Relaxed surfaces of MoIrOsPt (P2/m)

Miller indices refer to the conventional cell with roughly a = 4.8 Å, b = 2.7 Å, c = 8.8 Å, beta = 90.1°. A slab's termination, or an adsorbate's site, needn't be the most stable one. Unless it was free, the lattice is the bulk crystal's, which may come from another functional.

A (001) slab (2 Ir, 2 Mo, 2 Os and 2 Pt atoms), relaxed in RPBE:
8
Lattice="2.77 0 0 0 4.8826 0 0 0 21.2025" pbc="T T F"
Pt 1.385 3.258 7.252
Os 0 0.738 7.383
Ir 1.385 1.624 9.511
Mo 0 4.044 9.473
Mo 0 0.839 11.73
Ir 1.385 3.259 11.692
Os 0 4.144 13.819
Pt 1.385 1.625 13.951

A (001) slab with N added as an adsorbate (4 Ir, 4 Mo, 1 N, 4 Os and 4 Pt atoms), relaxed in RPBE with the first 8 atoms held:
17
Lattice="-5.54 0 0 -2.77 -4.8826 0 0 0 21.2025" pbc="T T F"
Pt -4.155 -1.625 6.002
Pt -1.385 -1.625 6.002
Os -5.54 -4.144 6.133
Os -2.77 -4.144 6.133
Mo -5.54 -0.839 8.223
Mo -2.77 -0.839 8.223
Ir -6.925 -3.259 8.261
Ir -4.155 -3.259 8.261
Ir -1.385 -1.6 10.399
Mo -5.554 -4.017 10.486
Mo -2.756 -4.017 10.486
Ir -4.155 -1.618 10.464
Os -5.459 -0.76 12.626
Os -2.851 -0.76 12.626
Pt -4.155 -3.278 12.705
Pt -6.925 -3.335 12.808
N -1.385 -1.432 13.685

A (001) slab with N added as an adsorbate (4 Ir, 4 Mo, 1 N, 4 Os and 4 Pt atoms), relaxed in RPBE with the first 8 atoms held:
17
Lattice="-5.54 0 0 -2.77 -4.8826 0 0 0 21.2025" pbc="T T F"
Pt -4.155 -1.625 6.002
Pt -1.385 -1.625 6.002
Os -5.54 -4.144 6.133
Os -2.77 -4.144 6.133
Mo -5.54 -0.839 8.223
Mo -2.77 -0.839 8.223
Ir -6.925 -3.259 8.261
Ir -4.155 -3.259 8.261
Mo -5.526 -4.045 10.45
Mo -2.784 -4.045 10.449
Ir -4.155 -1.604 10.416
Ir -1.385 -1.639 10.435
Pt -4.155 -3.181 12.69
Os -5.632 -0.741 12.651
Os -2.677 -0.741 12.651
Pt -6.925 -3.132 12.75
N -4.155 -0.144 13.731

A (001) slab with O added as an adsorbate (4 Ir, 4 Mo, 1 O, 4 Os and 4 Pt atoms), relaxed in RPBE with the first 8 atoms held:
17
Lattice="-5.54 0 0 -2.77 -4.8826 0 0 0 21.2025" pbc="T T F"
Pt -4.155 -1.625 6.002
Pt -1.385 -1.625 6.002
Os -5.54 -4.144 6.133
Os -2.77 -4.144 6.133
Mo -5.54 -0.839 8.223
Mo -2.77 -0.839 8.223
Ir -6.925 -3.259 8.261
Ir -4.155 -3.259 8.261
Ir -4.155 -1.622 10.418
Mo -5.512 -4.043 10.469
Mo -2.798 -4.043 10.469
Ir -1.385 -1.605 10.453
Os -5.637 -0.762 12.624
Os -2.673 -0.762 12.624
Pt -6.925 -3.283 12.672
Pt -4.155 -3.324 12.775
O -4.155 -1.363 13.828

A (001) slab with O added as an adsorbate (4 Ir, 4 Mo, 1 O, 4 Os and 4 Pt atoms), relaxed in RPBE with the first 8 atoms held:
17
Lattice="-5.54 0 0 -2.77 -4.8826 0 0 0 21.2025" pbc="T T F"
Pt -4.155 -1.625 6.002
Pt -1.385 -1.625 6.002
Os -5.54 -4.144 6.133
Os -2.77 -4.144 6.133
Mo -5.54 -0.839 8.223
Mo -2.77 -0.839 8.223
Ir -6.925 -3.259 8.261
Ir -4.155 -3.259 8.261
Mo -2.77 -4.027 10.445
Ir -4.148 -1.62 10.426
Ir -1.392 -1.62 10.426
Mo -5.54 -4.099 10.489
Os -5.54 -0.737 12.515
Pt -6.934 -3.238 12.675
Pt -4.146 -3.238 12.675
Os -2.77 -0.839 12.755
O -2.77 -0.55 14.477
